Relaxed surfaces of Si2GdLiN4 (I-4)

Miller indices refer to the conventional cell with roughly a = 5.0 Å, c = 6.7 Å. A slab's termination, or an adsorbate's site, needn't be the most stable one. Unless it was free, the lattice is the bulk crystal's, which may come from another functional.

A (101) slab (6 Gd, 6 Li, 24 N and 12 Si atoms, net moment 42 μB), relaxed in r2SCAN with the first 18 atoms held:
48
Lattice="5.004 0 0 -0.0805 8.7132 0 0 0 27.6687" pbc="T T F"
Li 4.883 2.85 11.786
Li 2.341 7.206 11.786
N 2.862 3.06 12.703
N 0.32 7.417 12.703
Si 2.381 1.39 12.81
Si 4.843 5.746 12.81
N 0.69 1.353 13.226
N 3.152 5.709 13.226
Si 2.341 4.286 13.834
Si 4.803 8.643 13.834
N 3.245 0.503 14.036
N 0.703 4.86 14.036
Gd 4.843 2.826 14.858
Gd 2.301 7.183 14.858
N 2.647 3.515 15.372
N 0.105 7.871 15.372
Li 2.341 1.366 15.882
Li 4.803 5.723 15.882
Li 0.384 8.47 8.078
N 3.581 8.566 8.806
N 1.302 1.363 8.93
N 1.101 4.218 8.884
Si 0.401 2.751 9.016
Si 2.823 7.111 9.03
N 3.713 5.762 9.15
N 1.221 7.014 9.499
Si 2.844 1.141 9.612
Si 0.299 5.526 9.647
N 3.928 2.479 9.766
Gd 2.727 4.332 10.758
Gd 0.242 0.077 10.862
N 2.631 0.562 11.255
N 0.209 4.954 11.289
N 0.311 1.548 16.7
Si 2.237 4.219 16.943
N 2.773 5.905 16.941
Si 4.698 8.616 16.875
N 2.958 8.638 17.052
N 0.54 4.175 17.266
Si 4.793 2.707 17.944
Si 2.236 7.312 17.941
N 0.526 7.602 18.046
N 3.129 3.279 18.092
Gd 4.322 5.634 18.857
Gd 2.244 1.331 18.989
N 0.106 1.843 19.392
N 2.973 7.265 19.474
Li 4.603 8.515 19.621

A (101) slab (3 Gd, 3 Li, 12 N and 6 Si atoms, net moment 21 μB), relaxed in r2SCAN with the first 8 atoms held:
24
Lattice="5.0441 0 0 2.5221 4.322 0 0 0 26.7515" pbc="T T F"
N 3.843 4.014 11.786
Si 5.044 2.757 11.893
N 4.224 1.278 12.309
Si 2.522 4.182 12.917
N 6.245 3.057 13.119
Gd 2.522 1.285 13.941
N 3.343 4.058 14.455
Li 5.044 2.71 14.965
N 1.911 3.067 7.967
Si 2.813 1.717 8.139
N 4.436 1.837 8.223
Si 5.452 3.038 8.765
N 2.285 0.311 8.882
Gd 5.126 0.206 9.722
N 5.915 2.598 10.418
Li 2.371 1.243 10.917
N 3.895 1.15 15.935
Si 2.544 4.171 15.974
N 1.738 2.725 16.55
Si 2.576 1.273 17.108
N 1.247 0.126 17.219
Gd 4.964 2.638 17.985
N 3.402 1.173 18.619
Li 7.386 4.145 18.605

A (102) slab (8 Gd, 8 Li, 32 N and 16 Si atoms, net moment 56 μB), relaxed in r2SCAN with the first 30 atoms held:
64
Lattice="5.0441 0 0 0 12.2901 0 0 0 25.9665" pbc="T T F"
N 0.821 4.447 10.723
N 1.701 10.691 10.655
Li 2.522 3.007 10.756
Gd 2.522 6.079 10.756
Si 2.522 9.152 10.756
Si 2.522 12.225 10.756
N 1.321 1.156 11.074
N 3.723 12.099 12.011
N 4.224 2.476 12.095
Si 0 0.937 12.196
Si 0 4.009 12.196
Li 0 7.082 12.196
N 3.343 8.522 12.164
Gd 0 10.154 12.196
N 3.843 5.23 12.515
N 1.201 3.883 13.452
N 1.701 6.551 13.536
N 0.821 0.307 13.604
Gd 2.522 1.939 13.637
Si 2.522 5.012 13.637
Si 2.522 8.084 13.637
Li 2.522 11.157 13.637
N 1.321 9.305 13.955
N 3.723 7.958 14.892
N 3.343 4.382 15.045
N 4.224 10.626 14.976
Li 0 2.941 15.077
Gd 0 6.014 15.077
Si 0 9.086 15.077
Si 0 12.159 15.077
Li 0.689 6.733 7.337
N 1.264 11.737 7.604
Gd 2.455 9.807 7.727
N 1.787 2.262 7.871
N 0.768 8.556 7.861
Si 2.242 0.648 8.077
N 1.195 5.031 8.071
Si 2.278 3.81 8.223
N 3.675 3.929 9.126
Li 0.029 10.994 9.11
N 3.409 0.376 9.283
Si 5.018 5.064 9.29
Si 0.012 8.146 9.343
Gd 4.987 2.008 9.391
N 4.302 6.58 9.358
N 3.81 9.341 9.62
N 1.178 8.05 10.658
N 3.89 1.105 15.452
N 1.698 2.386 16.298
N 1.218 12.041 16.288
Si 2.522 0.865 16.55
Si 2.553 3.853 16.539
N 0.766 8.374 16.513
Gd 2.455 10.061 16.472
N 1.362 5.052 17.017
Li 2.223 6.843 17.37
Si 4.568 8.1 17.645
N 3.92 3.625 17.657
Si 4.888 4.979 17.721
Gd 5.034 1.509 17.773
N 4.184 6.474 17.836
N 3.179 0.376 18.05
N 3.607 9.275 18.221
Li 3.583 11.024 18.963
